Relaxed point defects in Ba3GeO5 (I4/mcm)

Each is one defect in a periodic cell, named by the atoms that it adds and removes. Nearby atoms may have rearranged, and its site needn't be the most stable one. Unless it was free, the lattice is the bulk crystal's, which may come from another functional.

One O vacancy (Ba24Ge8O39), relaxed in r2SCAN:
71
Lattice="-7.3187 -7.3187 0 7.3187 -7.3187 0 0 -14.6375 11.6362" pbc="T T T"
Ba -2.312 -8.651 0.036
Ba 5.013 -8.621 0.023
Ba -4.991 -5.971 0.036
Ba 2.357 -5.965 0.023
Ba -1.309 -4.968 0.017
Ba 1.347 -2.312 0.009
Ba -1.291 -12.269 0.055
Ba 1.335 -9.643 0.083
O -2.691 -13.669 1.792
O 0.956 -11.975 1.836
O -0.997 -10.022 1.836
O 6.354 -9.974 1.839
O -4.625 -8.285 1.807
O 1.005 -4.624 1.839
O -2.655 -6.314 1.893
O 2.645 -8.333 1.972
Ge 0.039 -18.257 2.919
Ge -3.634 -14.612 2.944
Ge 3.65 -14.646 2.928
Ba 3.745 -11.027 2.92
Ba -0.049 -7.233 2.92
Ba 0.011 -14.515 2.962
Ba -3.537 -10.967 2.962
Ge 0.148 -10.83 3.028
O 1.014 -17.283 4.008
O -2.602 -15.546 4.017
O 2.654 -13.678 4.008
O -4.568 -13.58 4.017
O -0.959 -11.937 4.006
O 6.364 -11.933 3.988
O -2.7 -8.324 4.008
O 3.608 -10.946 5.586
O 0.032 -7.37 5.586
Ba 1.353 -19.616 5.821
O 3.669 -18.28 5.845
Ba -1.319 -16.944 5.821
Ba -4.968 -15.947 5.816
O 0.017 -14.628 5.845
Ba -2.301 -13.279 5.848
Ba 5.006 -13.291 5.815
Ba 2.335 -15.961 5.854
Ba 1.331 -12.333 5.86
Ba -1.355 -9.647 5.86
O -0.991 -19.288 7.649
O -6.311 -17.289 7.631
O 2.628 -21.022 7.653
O 0.981 -17.316 7.658
O -2.725 -15.668 7.653
O 4.701 -15.563 7.663
O 2.733 -13.595 7.663
O -0.961 -11.939 7.687
Ge 0.035 -25.58 8.742
Ge 3.643 -21.972 8.739
Ge -3.626 -21.923 8.744
Ge -0.005 -18.301 8.731
Ba 3.674 -18.294 8.788
Ba 0.003 -14.623 8.788
Ba 0.019 -21.955 8.852
Ba -3.658 -18.278 8.852
O -0.94 -24.583 9.814
O 4.65 -20.966 9.776
O 0.98 -19.287 9.81
O -6.286 -19.236 9.814
O -0.99 -17.317 9.81
O 2.686 -15.611 9.779
O 2.678 -22.937 9.854
O -2.658 -20.955 9.85
O 0.017 -21.93 11.574
O -3.633 -18.28 11.574
O 3.671 -18.289 11.552
O 0.008 -14.626 11.552

N in place of one O atom (Ba24Ge8NO39, charge +1, atomic moments summing to 1.4 μB), relaxed in r2SCAN:
72
Lattice="-7.3187 -7.3187 0 7.3187 -7.3187 0 0 0 11.6362" pbc="T T T"
Ba -1.41 -12.232 0.004
Ba 1.265 -9.665 0.009
Ba 4.904 -8.734 0.004
Ba -2.341 -8.593 0.009
O -0.003 -7.327 0.041
Ba 2.336 -6.059 0.007
Ba -4.909 -5.918 0.005
Ba -1.269 -4.988 0.009
Ba 1.406 -2.42 0.005
N -0.004 -0.007 0.025
O 0.97 -11.986 1.808
O -1.032 -10.011 1.83
O 2.683 -8.356 1.829
O -4.664 -8.297 1.807
O 4.657 -6.352 1.807
O -2.688 -6.296 1.83
O 1.03 -4.642 1.831
O -0.969 -2.664 1.804
Ge -0.016 -10.997 2.907
Ge -3.674 -7.312 2.907
Ba -0.002 -7.326 2.931
Ge 3.669 -7.34 2.906
Ge 0.014 -3.654 2.906
Ba -3.662 -3.668 2.969
Ba 3.658 -3.668 2.969
Ba -0.001 -0.007 3.051
O -0.997 -11.997 4.001
O 0.978 -9.993 3.987
O -2.67 -8.306 3.986
O 4.672 -8.321 3.999
O -4.675 -6.332 4.002
O 2.665 -6.348 3.987
O -0.983 -4.657 3.984
O 0.993 -2.655 4.002
Ba 1.313 -12.275 5.828
Ba -1.313 -9.67 5.822
Ba -4.951 -8.64 5.827
Ba 2.34 -8.635 5.822
O -0.003 -7.326 5.847
Ba -2.346 -6.016 5.822
Ba 4.947 -6.012 5.827
Ba 1.308 -4.983 5.823
O -3.661 -3.666 5.815
O 3.657 -3.667 5.813
Ba -1.317 -2.378 5.827
O -0.002 -0.007 5.843
O -1.014 -11.978 7.652
O 0.99 -10.004 7.662
O -2.681 -8.32 7.664
O 4.65 -8.336 7.651
O -4.654 -6.315 7.651
O 2.674 -6.333 7.662
O -0.993 -4.65 7.661
O 1.009 -2.674 7.653
Ba -0.002 -0.008 8.606
Ge -0.016 -10.992 8.744
Ge -3.669 -7.312 8.744
Ba -0.003 -7.327 8.705
Ge 3.663 -7.34 8.743
Ba -3.661 -3.666 8.678
Ge 0.012 -3.661 8.744
Ba 3.658 -3.667 8.678
O 0.955 -11.998 9.841
O -1.014 -9.991 9.823
O -4.677 -8.281 9.842
O 2.663 -8.34 9.822
O 4.668 -6.367 9.842
O -2.668 -6.314 9.824
O 1.01 -4.661 9.825
O -0.963 -2.657 9.84
O -3.661 -3.667 11.632
O 3.657 -3.666 11.629

N in place of one O atom (Ba24Ge8NO39, atomic moments summing to 0.7 μB), loosely relaxed in r2SCAN:
72
Lattice="-7.3187 -7.3187 0 7.3187 -7.3187 0 0 0 11.6362" pbc="T T T"
Ba 4.967 -8.639 0.001
O -0.004 -7.322 0.053
O 0.945 -12.023 1.749
O -1.068 -10.058 1.751
O -4.655 -8.328 1.827
O -2.677 -6.322 1.809
O 4.631 -6.339 1.84
O 1.005 -4.643 1.824
O -1 -2.667 1.828
O 2.645 -8.354 1.852
Ge -0.006 -10.984 2.844
Ba 0.002 -14.631 2.896
Ba -3.654 -10.978 2.9
Ge -3.661 -7.32 2.899
Ba -0.021 -7.296 2.898
Ge 3.64 -7.34 2.925
Ba -3.643 -3.679 2.925
Ge 0.005 -3.655 2.909
N 1.026 -9.936 3.934
O -0.957 -11.957 4
O -2.646 -8.298 3.98
O 4.648 -8.322 4.006
O -4.653 -6.32 3.979
O 2.64 -6.342 3.999
O -0.987 -4.666 3.983
O 0.988 -2.66 4
Ba 1.325 -12.288 5.813
O -3.648 -10.968 5.779
Ba -1.309 -9.653 5.809
Ba -4.972 -8.634 5.812
O -7.305 -7.31 5.813
Ba -2.343 -6.005 5.824
Ba 4.986 -5.993 5.806
Ba 1.32 -4.964 5.82
O -3.635 -3.661 5.849
Ba -1.304 -2.34 5.82
Ba 2.367 -8.615 5.872
O 0.001 -7.297 5.911
O -1.009 -11.976 7.638
O 0.995 -9.997 7.634
O -2.674 -8.328 7.638
O -4.652 -6.325 7.639
O 2.698 -6.29 7.649
O -0.997 -4.642 7.637
O 4.677 -8.295 7.652
O 1.007 -2.668 7.651
Ge -0.006 -10.985 8.715
Ge -3.66 -7.325 8.719
Ba -0.01 -7.315 8.709
Ge 3.67 -7.308 8.732
Ba -3.655 -3.669 8.726
Ge 0.001 -3.66 8.727
Ba 3.66 -3.663 8.743
Ba -0.002 -0.002 8.74
O 0.987 -11.985 9.795
O -0.994 -9.981 9.796
O -4.658 -8.31 9.807
O 2.652 -8.31 9.788
O -2.653 -6.331 9.793
O 4.658 -6.333 9.832
O 0.98 -4.673 9.808
O -0.996 -2.666 9.809
Ba -1.321 -12.301 11.627
Ba 1.305 -9.674 11.613
Ba -2.351 -8.641 11.621
Ba -4.98 -6.014 11.619
Ba 2.339 -6.013 11.635
Ba -1.315 -4.973 11.623
O -3.662 -3.664 11.621
O 3.638 -3.668 11.59
Ba 1.306 -2.355 11.632
O -0.005 -0.021 11.62

N in place of one O atom (Ba24Ge8NO39, charge +3), loosely relaxed in r2SCAN:
72
Lattice="-7.3187 -7.3187 0 7.3187 -7.3187 0 0 0 11.6362" pbc="T T T"
Ba 1.306 -9.658 0.013
Ba -2.335 -8.654 0.007
Ba 5.005 -8.59 0.037
Ba 2.365 -6.012 0.007
O -7.285 -7.328 0.172
O 0.019 -7.336 0.196
O 1.056 -11.984 1.79
O -1.132 -10.156 1.8
O -2.679 -6.304 1.813
O -0.967 -2.666 1.815
O -4.577 -8.376 1.872
O 2.673 -8.391 1.898
O 4.612 -6.32 1.894
O 1.034 -4.627 1.88
Ba -3.463 -3.754 2.582
Ge -0.032 -11.068 2.815
Ba -7.256 -7.357 2.852
Ge -3.604 -7.333 2.938
Ba -0.004 -7.174 2.855
Ba 3.632 -3.669 2.918
Ge 0.019 -3.622 2.94
Ge 3.641 -7.352 2.978
N 1.017 -9.797 3.867
O -2.512 -8.255 3.999
O 2.608 -6.367 4.045
O -1.021 -4.594 4.022
O 0.969 -2.605 4.041
O -0.787 -11.975 4.122
O 4.647 -8.319 4.081
O -4.599 -6.371 4.063
O 1.997 -10.494 4.376
O -3.615 -10.971 5.678
Ba -4.9 -8.663 5.846
Ba -2.212 -6.091 5.841
Ba 4.966 -5.991 5.835
Ba -1.228 -2.234 5.843
Ba 1.254 -12.523 5.946
Ba -1.315 -9.695 5.86
Ba 1.335 -4.905 5.862
Ba 2.264 -8.404 5.975
O -0.006 -7.273 6.078
O 0.011 -0.045 6.061
O 1.171 -10.18 7.584
O 4.49 -8.492 7.645
O -2.719 -8.396 7.647
O -4.378 -6.137 7.63
O -1.207 -4.415 7.608
O -1.044 -11.911 7.66
O 2.812 -6.229 7.67
O 1.068 -2.757 7.652
Ba -3.644 -10.981 8.735
Ge 0.061 -11.002 8.719
Ge -3.599 -7.297 8.732
Ge -0.042 -3.645 8.722
Ge 3.676 -7.353 8.751
Ba -0.004 -7.341 8.828
Ba 0.006 -0.043 8.835
Ba -3.644 -3.655 8.946
O 0.962 -12.067 9.822
O -0.834 -9.901 9.792
O -4.734 -8.185 9.772
O 2.578 -8.233 9.839
O 4.786 -6.485 9.821
O 0.845 -4.786 9.761
O -2.527 -6.437 9.856
O -0.892 -2.578 9.864
O 3.651 -3.685 11.448
Ba -1.319 -12.318 11.593
Ba -4.948 -6.065 11.629
Ba -1.236 -4.998 11.612
O -3.621 -3.666 11.598
Ba 1.342 -2.356 11.628

N in place of one O atom (Ba24Ge8NO39, charge +2, atomic moments summing to 0.7 μB), loosely relaxed in r2SCAN:
72
Lattice="-7.3187 -7.3187 0 7.3187 -7.3187 0 0 0 11.6362" pbc="T T T"
Ba 1.309 -9.656 0.039
Ba -2.338 -8.663 0.014
Ba 5.01 -8.593 0.023
Ba -4.957 -6.057 -0.001
Ba 2.371 -5.999 0.01
O -7.285 -7.327 0.167
O 0.022 -7.34 0.221
O 1.043 -11.971 1.791
O -1.163 -10.19 1.809
O 2.774 -8.38 1.823
O -2.698 -6.293 1.814
O -0.974 -2.664 1.811
O -4.565 -8.386 1.869
O 4.634 -6.27 1.892
O 1.039 -4.608 1.881
Ba -3.486 -3.729 2.594
Ge -0.037 -11.062 2.849
Ba -7.267 -7.327 2.833
Ba 0.003 -7.187 2.835
Ge -3.605 -7.335 2.939
Ge 3.671 -7.339 2.948
Ba 3.646 -3.683 2.922
Ge 0.013 -3.612 2.939
N 0.939 -9.772 3.872
O -2.496 -8.24 3.998
O 2.592 -6.389 4.005
O -1.017 -4.595 4.018
O 0.956 -2.592 4.043
O -0.8 -12.045 4.104
O 4.69 -8.271 4.069
O -4.614 -6.401 4.068
O 1.997 -10.471 4.361
O -3.624 -10.978 5.622
Ba -4.902 -8.655 5.847
Ba -2.211 -6.076 5.84
Ba 4.966 -5.993 5.839
Ba 1.345 -4.908 5.847
Ba -1.233 -2.223 5.841
Ba 1.269 -12.505 5.936
Ba -1.308 -9.7 5.861
Ba 2.256 -8.422 5.931
O -0.012 -7.263 6.102
O 0.012 -0.06 6.108
O 1.174 -10.168 7.594
O 4.458 -8.511 7.638
O -2.728 -8.401 7.647
O -4.354 -6.116 7.629
O -1.217 -4.402 7.601
O -1.052 -11.887 7.663
O 2.811 -6.219 7.664
O 1.094 -2.792 7.652
Ba -3.64 -10.98 8.738
Ge 0.065 -10.993 8.722
Ge 3.663 -7.355 8.737
Ge -3.596 -7.29 8.73
Ge -0.04 -3.657 8.715
Ba 0.004 -7.348 8.815
Ba 0.018 -0.03 8.825
Ba -3.648 -3.649 8.934
O 0.963 -12.07 9.814
O -0.816 -9.888 9.801
O -4.744 -8.163 9.767
O 2.564 -8.216 9.84
O 4.792 -6.496 9.799
O 0.818 -4.813 9.761
O -0.875 -2.569 9.847
O -2.511 -6.449 9.857
O 3.648 -3.68 11.384
Ba -1.318 -12.304 11.596
Ba -1.241 -4.997 11.629
O -3.621 -3.669 11.569
Ba 1.345 -2.362 11.63

One Ge vacancy (Ba24Ge7O40), relaxed in r2SCAN:
71
Lattice="-7.3187 -7.3187 0 7.3187 -7.3187 0 0 -14.6375 11.6362" pbc="T T T"
Ba -5.021 -5.946 0.044
Ba 1.338 -2.324 0.01
Ba -1.342 -12.219 0.089
O -3.719 -10.991 0.135
Ba 2.313 -5.98 0.056
Ba 1.18 -9.639 0.202
O 3.604 -10.949 0.312
O -1.134 -9.707 1.583
O -2.651 -13.818 1.779
O 6.421 -9.942 1.808
O -4.718 -8.22 1.835
O -2.642 -6.364 1.822
O 0.797 -4.818 1.82
O 0.787 -12.128 2.053
O 2.441 -8.261 2.106
Ba -3.245 -10.798 2.748
Ba -0.222 -7.439 2.79
Ba -0.007 -14.715 2.94
Ge 3.651 -14.624 2.905
Ba 3.772 -11.02 2.892
Ge 0.001 -3.69 2.898
Ge -3.663 -14.634 2.97
O 0.545 -11.396 3.271
O -0.688 -11.847 3.931
O 1.053 -17.408 3.967
O -2.713 -15.715 3.993
O 2.776 -13.571 3.999
O 6.22 -11.842 4.005
O -2.748 -8.335 4.011
O -4.346 -13.48 4.092
O 0.072 -7.465 5.446
O 0.005 -14.678 5.589
Ba 1.389 -19.634 5.72
Ba -1.325 -16.974 5.835
Ba 2.32 -15.998 5.802
Ba -2.249 -13.298 5.837
Ba 5.009 -13.298 5.813
Ba 1.336 -12.355 5.785
O -3.724 -18.25 5.939
Ba -4.937 -15.907 5.861
Ba -1.353 -9.63 5.882
O 3.738 -18.28 6.085
O -0.861 -19.425 7.634
O 0.884 -17.257 7.619
O -6.408 -17.239 7.618
O -2.616 -15.494 7.633
O 2.57 -13.73 7.57
O -0.807 -12.103 7.649
O 2.562 -21.077 7.651
O 4.77 -15.436 7.683
Ge -7.292 -18.304 8.725
Ba -3.737 -18.255 8.726
Ge -0.004 -18.318 8.707
Ge 3.611 -14.578 8.703
Ba 0.057 -21.959 8.775
Ge 3.646 -21.941 8.751
Ba 3.624 -18.32 8.753
Ba 0.009 -14.64 8.787
O -1.097 -24.739 9.738
O 2.661 -15.657 9.722
O 2.764 -23.028 9.825
O 4.54 -20.862 9.813
O -2.925 -20.765 9.804
O 1.063 -19.171 9.819
O -6.219 -19.135 9.848
O -1.105 -17.415 9.756
O -0.008 -21.902 11.336
O -0.002 -14.606 11.449
Ba -2.37 -23.226 11.488
Ba 4.98 -23.287 11.63
Ba -1.352 -19.607 11.599
